Relaxed structures from a DFT study of the reaction InCl3(g) → InCl2* + Cl* (dissociative adsorption; the two halves go to neighbouring atoms of two dimers in one row) at whichever two nearby dimer atoms give the lowest path (bare Si and bare Si) on clean Si(001)-2×1

They can include metastable forms and reference structures, such as a clean host or a free molecule. Learned potentials proposed many of the starting structures, and made any amorphous part.

A slab (Cl3H32InSi112), relaxed in r2SCAN+rVV10 with the first 64 atoms held:
148
Lattice="15.3748 0 0 0 15.3748 0 0 0 27.5" pbc="T T F"
H 1.922 0.789 6
H 5.766 0.789 6
H 9.609 0.789 6
H 13.453 0.789 6
H 1.922 3.055 6
H 5.766 3.055 6
H 9.609 3.055 6
H 13.453 3.055 6
H 1.922 4.633 6
H 5.766 4.633 6
H 9.609 4.633 6
H 13.453 4.633 6
H 1.922 6.899 6
H 5.766 6.899 6
H 9.609 6.899 6
H 13.453 6.899 6
H 1.922 8.476 6
H 5.766 8.476 6
H 9.609 8.476 6
H 13.453 8.476 6
H 1.922 10.742 6
H 5.766 10.742 6
H 9.609 10.742 6
H 13.453 10.742 6
H 1.922 12.32 6
H 5.766 12.32 6
H 9.609 12.32 6
H 13.453 12.32 6
H 1.922 14.586 6
H 5.766 14.586 6
H 9.609 14.586 6
H 13.453 14.586 6
Si 1.922 1.922 6.968
Si 5.766 1.922 6.968
Si 9.609 1.922 6.968
Si 13.453 1.922 6.968
Si 1.922 5.766 6.968
Si 5.766 5.766 6.968
Si 9.609 5.766 6.968
Si 13.453 5.766 6.968
Si 1.922 9.609 6.968
Si 5.766 9.609 6.968
Si 9.609 9.609 6.968
Si 13.453 9.609 6.968
Si 1.922 13.453 6.968
Si 5.766 13.453 6.968
Si 9.609 13.453 6.968
Si 13.453 13.453 6.968
Si 0 1.922 8.327
Si 3.844 1.922 8.327
Si 7.687 1.922 8.327
Si 11.531 1.922 8.327
Si 0 5.766 8.327
Si 3.844 5.766 8.327
Si 7.687 5.766 8.327
Si 11.531 5.766 8.327
Si 0 9.609 8.327
Si 3.844 9.609 8.327
Si 7.687 9.609 8.327
Si 11.531 9.609 8.327
Si 0 13.453 8.327
Si 3.844 13.453 8.327
Si 7.687 13.453 8.327
Si 11.531 13.453 8.327
Si 3.86 0.005 9.681
Si 7.637 0.003 9.674
Si 11.569 0.009 9.671
Si 15.327 0.001 9.683
Si 3.899 3.841 9.678
Si 7.667 3.839 9.693
Si 11.57 3.839 9.7
Si 15.352 3.843 9.686
Si 3.865 7.688 9.692
Si 7.645 7.687 9.688
Si 11.55 7.692 9.693
Si 15.32 7.688 9.69
Si 3.886 11.527 9.67
Si 7.673 11.533 9.683
Si 11.591 11.523 9.682
Si 15.345 11.529 9.676
Si 9.604 0.011 10.914
Si 1.949 3.845 10.941
Si 1.932 11.528 10.93
Si 9.64 11.508 10.948
Si 9.616 3.842 10.99
Si 1.9 7.691 10.961
Si 9.59 7.717 10.971
Si 1.903 15.371 10.957
Si 5.745 0.015 11.117
Si 5.782 3.837 11.137
Si 13.47 3.847 11.143
Si 5.756 7.685 11.136
Si 13.43 7.694 11.148
Si 5.772 11.519 11.105
Si 13.477 11.52 11.138
Si 13.439 15.371 11.134
Si 9.676 13.469 12.2
Si 1.919 1.926 12.273
Si 9.581 1.885 12.305
Si 1.923 5.76 12.279
Si 9.633 5.791 12.284
Si 1.881 9.626 12.272
Si 9.612 9.624 12.33
Si 1.893 13.435 12.263
Si 13.458 1.918 12.54
Si 5.743 5.757 12.54
Si 5.783 9.615 12.534
Si 13.473 13.449 12.529
Si 5.77 13.451 12.473
Si 5.741 1.919 12.558
Si 13.445 5.765 12.553
Si 13.434 9.611 12.563
Si 7.84 13.448 13.6
Si 3.744 9.639 13.744
Si 3.755 13.426 13.735
Si 0.102 1.825 13.805
Si 3.723 2.046 13.822
Si 11.434 1.99 13.805
Si 3.732 5.641 13.823
Si 11.421 5.725 13.811
Si 7.778 5.806 13.767
Si 0.097 5.86 13.803
Si 0.095 9.551 13.8
Si 7.781 9.648 13.835
Si 11.413 9.705 13.824
Si 11.466 13.275 13.782
Si 0.113 13.509 13.796
Si 7.745 1.822 13.853
Si 2.809 0.032 14.528
Si 2.812 7.654 14.533
Si 10.652 15.298 14.518
Si 0.988 3.845 14.551
Si 8.712 3.822 14.558
Si 10.84 7.71 14.923
Si 0.679 11.53 14.919
Si 8.529 11.62 14.926
Si 8.454 7.706 14.994
Si 3.067 11.536 14.962
Si 8.344 15.238 15.068
Si 10.925 3.844 15.197
Si 0.602 7.699 15.216
Si 0.599 15.359 15.221
Si 3.213 3.844 15.294
Si 10.956 11.531 15.309
In 7.706 13.22 16.85
Cl 7.668 7.659 16.918
Cl 3.939 11.574 16.851
Cl 6.527 13.648 18.829

A slab (Cl3H32InSi112), relaxed in r2SCAN+rVV10 with the first 64 atoms held:
148
Lattice="15.3748 0 0 0 15.3748 0 0 0 27.5" pbc="T T F"
H 1.922 0.789 6
H 5.766 0.789 6
H 9.609 0.789 6
H 13.453 0.789 6
H 1.922 3.055 6
H 5.766 3.055 6
H 9.609 3.055 6
H 13.453 3.055 6
H 1.922 4.633 6
H 5.766 4.633 6
H 9.609 4.633 6
H 13.453 4.633 6
H 1.922 6.899 6
H 5.766 6.899 6
H 9.609 6.899 6
H 13.453 6.899 6
H 1.922 8.476 6
H 5.766 8.476 6
H 9.609 8.476 6
H 13.453 8.476 6
H 1.922 10.742 6
H 5.766 10.742 6
H 9.609 10.742 6
H 13.453 10.742 6
H 1.922 12.32 6
H 5.766 12.32 6
H 9.609 12.32 6
H 13.453 12.32 6
H 1.922 14.586 6
H 5.766 14.586 6
H 9.609 14.586 6
H 13.453 14.586 6
Si 1.922 1.922 6.968
Si 5.766 1.922 6.968
Si 9.609 1.922 6.968
Si 13.453 1.922 6.968
Si 1.922 5.766 6.968
Si 5.766 5.766 6.968
Si 9.609 5.766 6.968
Si 13.453 5.766 6.968
Si 1.922 9.609 6.968
Si 5.766 9.609 6.968
Si 9.609 9.609 6.968
Si 13.453 9.609 6.968
Si 1.922 13.453 6.968
Si 5.766 13.453 6.968
Si 9.609 13.453 6.968
Si 13.453 13.453 6.968
Si 0 1.922 8.327
Si 3.844 1.922 8.327
Si 7.687 1.922 8.327
Si 11.531 1.922 8.327
Si 0 5.766 8.327
Si 3.844 5.766 8.327
Si 7.687 5.766 8.327
Si 11.531 5.766 8.327
Si 0 9.609 8.327
Si 3.844 9.609 8.327
Si 7.687 9.609 8.327
Si 11.531 9.609 8.327
Si 0 13.453 8.327
Si 3.844 13.453 8.327
Si 7.687 13.453 8.327
Si 11.531 13.453 8.327
Si 3.858 -0.001 9.685
Si 7.623 -0.002 9.687
Si 11.541 -0.001 9.697
Si 15.309 0 9.683
Si 3.885 3.841 9.677
Si 7.664 3.846 9.685
Si 11.594 3.848 9.695
Si 15.358 3.844 9.689
Si 3.847 7.685 9.675
Si 7.63 7.688 9.676
Si 11.577 7.683 9.676
Si 15.319 7.687 9.682
Si 3.888 11.536 9.672
Si 7.677 11.528 9.689
Si 11.609 11.531 9.685
Si 15.36 11.534 9.685
Si 1.89 0.002 10.939
Si 1.891 7.689 10.948
Si 9.607 7.686 10.909
Si 1.943 11.533 10.948
Si 9.66 11.544 10.947
Si 9.631 3.839 10.955
Si 1.942 3.857 10.959
Si 9.57 15.36 10.962
Si 5.775 3.822 11.118
Si 5.731 7.682 11.109
Si 5.775 11.556 11.107
Si 5.735 15.366 11.142
Si 13.485 3.85 11.158
Si 13.441 7.691 11.153
Si 13.492 11.53 11.155
Si 13.423 15.371 11.151
Si 9.658 9.586 12.233
Si 1.916 1.921 12.265
Si 9.597 1.92 12.287
Si 1.924 5.777 12.285
Si 9.611 5.791 12.26
Si 1.924 9.614 12.264
Si 9.582 13.442 12.306
Si 1.915 13.46 12.269
Si 5.745 1.913 12.547
Si 5.696 5.747 12.496
Si 5.702 9.626 12.468
Si 13.463 1.921 12.562
Si 13.501 5.778 12.573
Si 13.505 9.607 12.572
Si 5.757 13.449 12.557
Si 13.453 13.45 12.567
Si 7.769 9.628 13.587
Si 7.719 5.747 13.713
Si 0.119 1.824 13.815
Si 7.762 1.769 13.817
Si 3.726 2.033 13.805
Si 11.423 2.008 13.805
Si 3.714 5.698 13.792
Si 11.44 5.667 13.793
Si 0.157 9.475 13.847
Si 3.716 9.706 13.757
Si 11.466 9.757 13.822
Si 3.731 13.346 13.802
Si 11.415 13.34 13.818
Si 7.781 13.485 13.821
Si 0.113 13.558 13.815
Si 0.149 5.917 13.862
Si 2.852 0 14.543
Si 8.672 3.777 14.545
Si 1.01 3.863 14.533
Si 1.015 11.525 14.529
Si 10.517 15.356 14.542
Si 10.71 7.722 14.599
Si 8.322 7.717 14.826
Si 3.139 7.716 14.857
Si 8.454 11.469 14.865
Si 10.894 3.844 15.232
Si 3.231 3.863 15.241
Si 3.238 11.518 15.235
Si 0.631 0.003 15.269
Si 10.852 11.535 15.276
Si 8.296 15.327 15.251
Si 0.725 7.703 15.375
Cl 4.356 7.82 16.734
Cl 7.384 11.085 16.752
In 7.032 8.348 16.966
Cl 6.836 8.378 19.273

A slab (Cl3H32InSi112), relaxed in r2SCAN+rVV10 with the first 64 atoms held:
148
Lattice="15.3748 0 0 0 15.3748 0 0 0 27.5" pbc="T T F"
H 1.922 0.789 6
H 5.766 0.789 6
H 9.609 0.789 6
H 13.453 0.789 6
H 1.922 3.055 6
H 5.766 3.055 6
H 9.609 3.055 6
H 13.453 3.055 6
H 1.922 4.633 6
H 5.766 4.633 6
H 9.609 4.633 6
H 13.453 4.633 6
H 1.922 6.899 6
H 5.766 6.899 6
H 9.609 6.899 6
H 13.453 6.899 6
H 1.922 8.476 6
H 5.766 8.476 6
H 9.609 8.476 6
H 13.453 8.476 6
H 1.922 10.742 6
H 5.766 10.742 6
H 9.609 10.742 6
H 13.453 10.742 6
H 1.922 12.32 6
H 5.766 12.32 6
H 9.609 12.32 6
H 13.453 12.32 6
H 1.922 14.586 6
H 5.766 14.586 6
H 9.609 14.586 6
H 13.453 14.586 6
Si 1.922 1.922 6.968
Si 5.766 1.922 6.968
Si 9.609 1.922 6.968
Si 13.453 1.922 6.968
Si 1.922 5.766 6.968
Si 5.766 5.766 6.968
Si 9.609 5.766 6.968
Si 13.453 5.766 6.968
Si 1.922 9.609 6.968
Si 5.766 9.609 6.968
Si 9.609 9.609 6.968
Si 13.453 9.609 6.968
Si 1.922 13.453 6.968
Si 5.766 13.453 6.968
Si 9.609 13.453 6.968
Si 13.453 13.453 6.968
Si 0 1.922 8.327
Si 3.844 1.922 8.327
Si 7.687 1.922 8.327
Si 11.531 1.922 8.327
Si 0 5.766 8.327
Si 3.844 5.766 8.327
Si 7.687 5.766 8.327
Si 11.531 5.766 8.327
Si 0 9.609 8.327
Si 3.844 9.609 8.327
Si 7.687 9.609 8.327
Si 11.531 9.609 8.327
Si 0 13.453 8.327
Si 3.844 13.453 8.327
Si 7.687 13.453 8.327
Si 11.531 13.453 8.327
Si 3.852 0.003 9.687
Si 7.631 0.002 9.683
Si 3.893 3.841 9.674
Si 7.662 3.848 9.692
Si 11.583 3.848 9.692
Si 15.357 3.842 9.68
Si 3.847 7.683 9.677
Si 7.636 7.685 9.675
Si 11.579 7.687 9.684
Si 15.325 7.687 9.689
Si 3.882 11.535 9.665
Si 7.673 11.528 9.69
Si 11.602 11.531 9.684
Si 15.348 11.533 9.676
Si 11.561 15.373 9.698
Si 15.321 15.373 9.694
Si 1.946 3.839 10.94
Si 9.604 7.696 10.92
Si 1.935 11.535 10.928
Si 9.652 11.545 10.949
Si 9.584 15.373 10.95
Si 9.626 3.855 10.967
Si 1.898 7.691 10.964
Si 1.897 15.366 10.969
Si 5.738 0.01 11.126
Si 5.773 3.828 11.132
Si 13.479 3.834 11.136
Si 5.736 7.67 11.104
Si 13.482 11.539 11.148
Si 5.765 11.552 11.102
Si 13.447 7.708 11.165
Si 13.438 15.35 11.169
Si 1.919 1.926 12.276
Si 9.597 1.924 12.285
Si 1.919 5.755 12.27
Si 9.605 5.81 12.285
Si 1.861 9.627 12.258
Si 9.646 9.594 12.253
Si 1.862 13.432 12.274
Si 9.601 13.459 12.289
Si 5.702 5.754 12.522
Si 13.479 5.757 12.536
Si 5.717 9.61 12.456
Si 5.759 13.463 12.521
Si 5.739 1.918 12.558
Si 13.459 1.916 12.552
Si 13.515 9.638 12.579
Si 13.487 13.429 12.6
Si 7.755 9.638 13.63
Si 3.717 9.634 13.719
Si 3.725 13.422 13.738
Si 0.105 1.818 13.815
Si 7.765 1.788 13.816
Si 3.718 2.037 13.823
Si 11.424 1.997 13.8
Si 3.711 5.632 13.823
Si 11.457 5.653 13.792
Si 7.721 5.779 13.765
Si 0.113 5.854 13.81
Si 11.466 9.762 13.808
Si 11.42 13.318 13.823
Si 7.781 13.536 13.766
Si 0.162 9.684 13.862
Si 0.152 13.374 13.868
Si 2.797 0.026 14.542
Si 8.685 3.797 14.545
Si 2.807 7.651 14.53
Si 10.529 15.34 14.536
Si 0.999 3.833 14.557
Si 10.746 7.713 14.569
Si 8.448 11.537 14.822
Si 8.377 7.749 14.86
Si 2.979 11.522 14.913
Si 10.905 3.834 15.23
Si 0.603 7.73 15.174
Si 0.593 15.323 15.186
Si 8.298 15.336 15.24
Si 3.225 3.835 15.303
Si 0.601 11.526 15.323
Si 10.858 11.525 15.319
Cl 4.224 11.453 16.745
Cl 7.719 8.022 16.852
In 7.026 11.157 16.952
Cl 6.699 10.891 19.233

A slab (Cl3H32InSi112), relaxed in r2SCAN+rVV10 with the first 64 atoms held:
148
Lattice="15.3748 0 0 0 15.3748 0 0 0 27.5" pbc="T T F"
H 1.922 0.789 6
H 5.766 0.789 6
H 9.609 0.789 6
H 13.453 0.789 6
H 1.922 3.055 6
H 5.766 3.055 6
H 9.609 3.055 6
H 13.453 3.055 6
H 1.922 4.633 6
H 5.766 4.633 6
H 9.609 4.633 6
H 13.453 4.633 6
H 1.922 6.899 6
H 5.766 6.899 6
H 9.609 6.899 6
H 13.453 6.899 6
H 1.922 8.476 6
H 5.766 8.476 6
H 9.609 8.476 6
H 13.453 8.476 6
H 1.922 10.742 6
H 5.766 10.742 6
H 9.609 10.742 6
H 13.453 10.742 6
H 1.922 12.32 6
H 5.766 12.32 6
H 9.609 12.32 6
H 13.453 12.32 6
H 1.922 14.586 6
H 5.766 14.586 6
H 9.609 14.586 6
H 13.453 14.586 6
Si 1.922 1.922 6.968
Si 5.766 1.922 6.968
Si 9.609 1.922 6.968
Si 13.453 1.922 6.968
Si 1.922 5.766 6.968
Si 5.766 5.766 6.968
Si 9.609 5.766 6.968
Si 13.453 5.766 6.968
Si 1.922 9.609 6.968
Si 5.766 9.609 6.968
Si 9.609 9.609 6.968
Si 13.453 9.609 6.968
Si 1.922 13.453 6.968
Si 5.766 13.453 6.968
Si 9.609 13.453 6.968
Si 13.453 13.453 6.968
Si 0 1.922 8.327
Si 3.844 1.922 8.327
Si 7.687 1.922 8.327
Si 11.531 1.922 8.327
Si 0 5.766 8.327
Si 3.844 5.766 8.327
Si 7.687 5.766 8.327
Si 11.531 5.766 8.327
Si 0 9.609 8.327
Si 3.844 9.609 8.327
Si 7.687 9.609 8.327
Si 11.531 9.609 8.327
Si 0 13.453 8.327
Si 3.844 13.453 8.327
Si 7.687 13.453 8.327
Si 11.531 13.453 8.327
Si 3.872 0.001 9.693
Si 7.641 0.003 9.699
Si 15.313 0 9.684
Si 3.901 3.841 9.677
Si 7.652 3.839 9.676
Si 11.58 3.844 9.68
Si 15.361 3.84 9.681
Si 3.866 7.687 9.685
Si 7.628 7.691 9.68
Si 11.556 7.69 9.675
Si 15.32 7.691 9.674
Si 3.901 11.533 9.678
Si 7.671 11.529 9.688
Si 11.585 11.528 9.688
Si 15.356 11.532 9.685
Si 11.542 15.373 9.693
Si 1.895 0.001 10.94
Si 1.952 3.841 10.943
Si 9.615 3.831 10.928
Si 1.896 7.687 10.938
Si 9.59 7.685 10.928
Si 1.95 11.534 10.942
Si 9.592 0.012 10.985
Si 9.633 11.521 10.963
Si 13.424 0 11.142
Si 5.776 3.835 11.136
Si 13.478 3.83 11.121
Si 5.745 7.679 11.143
Si 13.436 7.695 11.124
Si 5.786 11.542 11.133
Si 13.477 11.538 11.142
Si 5.751 0.014 11.16
Si 9.547 5.759 12.217
Si 1.925 1.92 12.272
Si 9.571 1.948 12.306
Si 1.919 5.767 12.267
Si 1.919 9.609 12.263
Si 9.635 9.584 12.278
Si 9.616 13.443 12.297
Si 1.919 13.455 12.269
Si 5.763 5.753 12.542
Si 13.48 5.757 12.499
Si 5.737 9.617 12.527
Si 13.465 9.614 12.543
Si 5.795 1.934 12.578
Si 13.455 1.924 12.551
Si 5.764 13.454 12.556
Si 13.451 13.458 12.559
Si 11.407 5.719 13.633
Si 0.106 1.81 13.804
Si 3.747 2.034 13.803
Si 7.819 1.998 13.85
Si 11.428 1.987 13.814
Si 7.791 5.627 13.775
Si 3.737 5.655 13.8
Si 0.101 5.869 13.796
Si 0.11 9.505 13.801
Si 7.768 9.597 13.766
Si 3.726 9.719 13.807
Si 11.44 9.723 13.8
Si 3.733 13.352 13.804
Si 11.43 13.352 13.831
Si 0.106 13.562 13.809
Si 7.784 13.563 13.829
Si 2.855 0.01 14.541
Si 0.985 3.84 14.535
Si 2.851 7.682 14.539
Si 0.992 11.534 14.54
Si 8.732 11.569 14.561
Si 10.498 15.362 14.566
Si 10.823 7.67 14.762
Si 10.575 3.913 14.907
Si 8.433 7.621 14.857
Si 8.286 0.063 15.179
Si 0.629 0.001 15.268
Si 3.206 3.845 15.259
Si 8.211 3.854 15.303
Si 0.618 7.685 15.259
Si 3.215 11.537 15.265
Si 10.952 11.521 15.279
Cl 11.519 4.27 16.871
Cl 8.053 7.578 16.966
In 11.003 6.974 17.222
Cl 11.155 6.899 19.525

A slab (Cl3H36InSi112), relaxed in r2SCAN+rVV10 with the first 64 atoms held:
152
Lattice="15.3748 0 0 0 15.3748 0 0 0 27.5" pbc="T T F"
H 1.922 0.789 6
H 5.766 0.789 6
H 9.609 0.789 6
H 13.453 0.789 6
H 1.922 3.055 6
H 5.766 3.055 6
H 9.609 3.055 6
H 13.453 3.055 6
H 1.922 4.633 6
H 5.766 4.633 6
H 9.609 4.633 6
H 13.453 4.633 6
H 1.922 6.899 6
H 5.766 6.899 6
H 9.609 6.899 6
H 13.453 6.899 6
H 1.922 8.476 6
H 5.766 8.476 6
H 9.609 8.476 6
H 13.453 8.476 6
H 1.922 10.742 6
H 5.766 10.742 6
H 9.609 10.742 6
H 13.453 10.742 6
H 1.922 12.32 6
H 5.766 12.32 6
H 9.609 12.32 6
H 13.453 12.32 6
H 1.922 14.586 6
H 5.766 14.586 6
H 9.609 14.586 6
H 13.453 14.586 6
Si 1.922 1.922 6.968
Si 5.766 1.922 6.968
Si 9.609 1.922 6.968
Si 13.453 1.922 6.968
Si 1.922 5.766 6.968
Si 5.766 5.766 6.968
Si 9.609 5.766 6.968
Si 13.453 5.766 6.968
Si 1.922 9.609 6.968
Si 5.766 9.609 6.968
Si 9.609 9.609 6.968
Si 13.453 9.609 6.968
Si 1.922 13.453 6.968
Si 5.766 13.453 6.968
Si 9.609 13.453 6.968
Si 13.453 13.453 6.968
Si 0 1.922 8.327
Si 3.844 1.922 8.327
Si 7.687 1.922 8.327
Si 11.531 1.922 8.327
Si 0 5.766 8.327
Si 3.844 5.766 8.327
Si 7.687 5.766 8.327
Si 11.531 5.766 8.327
Si 0 9.609 8.327
Si 3.844 9.609 8.327
Si 7.687 9.609 8.327
Si 11.531 9.609 8.327
Si 0 13.453 8.327
Si 3.844 13.453 8.327
Si 7.687 13.453 8.327
Si 11.531 13.453 8.327
Si 3.861 0.005 9.684
Si 7.642 0.003 9.676
Si 11.571 0.009 9.672
Si 15.326 0.002 9.683
Si 3.898 3.841 9.682
Si 7.67 3.842 9.697
Si 11.566 3.84 9.705
Si 15.345 3.843 9.692
Si 3.864 7.688 9.692
Si 7.642 7.689 9.685
Si 11.552 7.692 9.69
Si 15.321 7.688 9.686
Si 3.889 11.527 9.666
Si 7.667 11.528 9.676
Si 11.588 11.522 9.679
Si 15.342 11.53 9.676
Si 9.608 0.018 10.918
Si 1.946 3.843 10.943
Si 1.936 11.53 10.92
Si 9.631 11.507 10.933
Si 9.611 3.836 11.002
Si 1.899 7.691 10.959
Si 9.589 7.709 10.962
Si 1.902 15.373 10.956
Si 5.749 0.017 11.119
Si 13.443 0.007 11.136
Si 5.785 3.837 11.142
Si 5.755 7.683 11.138
Si 13.435 7.687 11.143
Si 5.772 11.521 11.104
Si 13.471 11.528 11.138
Si 13.463 3.841 11.156
Si 9.681 13.455 12.175
Si 1.916 1.926 12.28
Si 9.607 1.889 12.318
Si 1.918 5.761 12.28
Si 9.631 5.791 12.286
Si 1.88 9.627 12.258
Si 9.593 9.624 12.307
Si 1.894 13.436 12.254
Si 5.744 5.759 12.546
Si 5.775 9.615 12.533
Si 13.459 9.609 12.549
Si 5.775 13.452 12.473
Si 13.482 13.458 12.531
Si 5.753 1.918 12.566
Si 13.434 1.916 12.567
Si 13.44 5.767 12.559
Si 7.858 13.449 13.587
Si 3.734 9.641 13.741
Si 3.754 13.424 13.732
Si 11.437 13.456 13.728
Si 0.095 1.822 13.811
Si 11.398 1.944 13.829
Si 3.728 2.045 13.822
Si 3.729 5.643 13.823
Si 11.41 5.732 13.817
Si 7.78 5.804 13.778
Si 0.095 5.862 13.808
Si 0.115 9.561 13.802
Si 7.777 9.642 13.832
Si 11.419 9.615 13.782
Si 0.127 13.503 13.795
Si 7.765 1.834 13.859
Si 2.813 0.03 14.535
Si 2.806 7.654 14.541
Si 0.986 3.843 14.555
Si 8.736 3.83 14.577
Si 8.437 7.707 15.009
Si 10.845 7.688 15.008
Si 0.659 11.534 14.984
Si 3.067 11.537 14.969
Si 8.391 11.629 14.988
Si 10.806 11.562 14.966
Si 8.41 15.238 15.023
Si 10.822 15.341 14.985
Si 10.943 3.843 15.183
Si 0.595 7.705 15.225
Si 0.603 15.353 15.224
Si 3.213 3.844 15.293
H 11.332 7.711 16.417
H 0.194 11.54 16.401
H 11.346 11.592 16.357
H 11.358 15.284 16.377
In 7.684 13.409 16.841
Cl 7.671 7.69 16.94
Cl 3.931 11.564 16.859
Cl 6.485 13.517 18.853

A slab (Cl3H32InSi112), relaxed in r2SCAN+rVV10 with the first 64 atoms held:
148
Lattice="15.3748 0 0 0 15.3748 0 0 0 27.5" pbc="T T F"
H 1.922 0.789 6
H 5.766 0.789 6
H 9.609 0.789 6
H 13.453 0.789 6
H 1.922 3.055 6
H 5.766 3.055 6
H 9.609 3.055 6
H 13.453 3.055 6
H 1.922 4.633 6
H 5.766 4.633 6
H 9.609 4.633 6
H 13.453 4.633 6
H 1.922 6.899 6
H 5.766 6.899 6
H 9.609 6.899 6
H 13.453 6.899 6
H 1.922 8.476 6
H 5.766 8.476 6
H 9.609 8.476 6
H 13.453 8.476 6
H 1.922 10.742 6
H 5.766 10.742 6
H 9.609 10.742 6
H 13.453 10.742 6
H 1.922 12.32 6
H 5.766 12.32 6
H 9.609 12.32 6
H 13.453 12.32 6
H 1.922 14.586 6
H 5.766 14.586 6
H 9.609 14.586 6
H 13.453 14.586 6
Si 1.922 1.922 6.968
Si 5.766 1.922 6.968
Si 9.609 1.922 6.968
Si 13.453 1.922 6.968
Si 1.922 5.766 6.968
Si 5.766 5.766 6.968
Si 9.609 5.766 6.968
Si 13.453 5.766 6.968
Si 1.922 9.609 6.968
Si 5.766 9.609 6.968
Si 9.609 9.609 6.968
Si 13.453 9.609 6.968
Si 1.922 13.453 6.968
Si 5.766 13.453 6.968
Si 9.609 13.453 6.968
Si 13.453 13.453 6.968
Si 0 1.922 8.327
Si 3.844 1.922 8.327
Si 7.687 1.922 8.327
Si 11.531 1.922 8.327
Si 0 5.766 8.327
Si 3.844 5.766 8.327
Si 7.687 5.766 8.327
Si 11.531 5.766 8.327
Si 0 9.609 8.327
Si 3.844 9.609 8.327
Si 7.687 9.609 8.327
Si 11.531 9.609 8.327
Si 0 13.453 8.327
Si 3.844 13.453 8.327
Si 7.687 13.453 8.327
Si 11.531 13.453 8.327
Si 3.863 0.006 9.681
Si 7.646 0.003 9.679
Si 11.57 0.009 9.673
Si 15.329 0.002 9.683
Si 3.899 3.841 9.68
Si 7.67 3.843 9.696
Si 11.564 3.839 9.706
Si 15.347 3.843 9.691
Si 3.865 7.688 9.691
Si 7.643 7.688 9.685
Si 11.551 7.692 9.69
Si 15.325 7.687 9.686
Si 3.883 11.527 9.669
Si 7.665 11.529 9.676
Si 11.585 11.522 9.68
Si 15.343 11.53 9.676
Si 9.612 0.015 10.927
Si 1.947 3.843 10.941
Si 1.931 11.529 10.93
Si 9.628 11.511 10.936
Si 1.905 0 10.956
Si 9.61 3.836 11.005
Si 1.902 7.689 10.961
Si 9.59 7.707 10.964
Si 5.75 0.02 11.116
Si 13.444 0.009 11.133
Si 5.783 3.836 11.138
Si 5.756 7.682 11.136
Si 13.436 7.683 11.139
Si 5.768 11.52 11.102
Si 13.47 11.528 11.136
Si 13.464 3.841 11.152
Si 9.681 13.453 12.19
Si 1.92 1.926 12.278
Si 9.603 1.887 12.323
Si 1.923 5.758 12.279
Si 9.629 5.794 12.293
Si 1.884 9.626 12.269
Si 9.585 9.625 12.306
Si 1.899 13.437 12.261
Si 5.744 5.756 12.542
Si 5.775 9.613 12.529
Si 13.461 9.606 12.541
Si 5.772 13.455 12.467
Si 13.487 13.459 12.525
Si 5.752 1.921 12.563
Si 13.442 1.918 12.561
Si 13.447 5.766 12.556
Si 7.846 13.45 13.587
Si 3.741 9.638 13.745
Si 3.761 13.43 13.733
Si 11.46 13.454 13.741
Si 0.1 1.825 13.807
Si 3.73 2.047 13.822
Si 11.411 1.958 13.822
Si 3.733 5.641 13.823
Si 11.423 5.724 13.819
Si 7.775 5.802 13.775
Si 0.1 5.858 13.804
Si 0.105 9.544 13.804
Si 7.771 9.64 13.831
Si 11.426 9.611 13.766
Si 0.122 13.519 13.796
Si 7.759 1.836 13.86
Si 2.818 0.035 14.533
Si 2.812 7.651 14.537
Si 0.992 3.842 14.551
Si 8.73 3.83 14.572
Si 10.819 7.686 14.949
Si 0.683 11.533 14.91
Si 10.785 11.553 14.915
Si 10.801 15.352 14.92
Si 8.427 7.703 15.002
Si 3.07 11.54 14.96
Si 8.384 11.628 14.984
Si 8.403 15.239 15.021
Si 10.939 3.843 15.18
Si 0.602 7.693 15.225
Si 0.608 15.364 15.227
Si 3.217 3.844 15.296
Cl 7.649 7.678 16.928
Cl 3.93 11.574 16.853
In 7.71 13.407 16.853
Cl 6.569 13.5 18.897
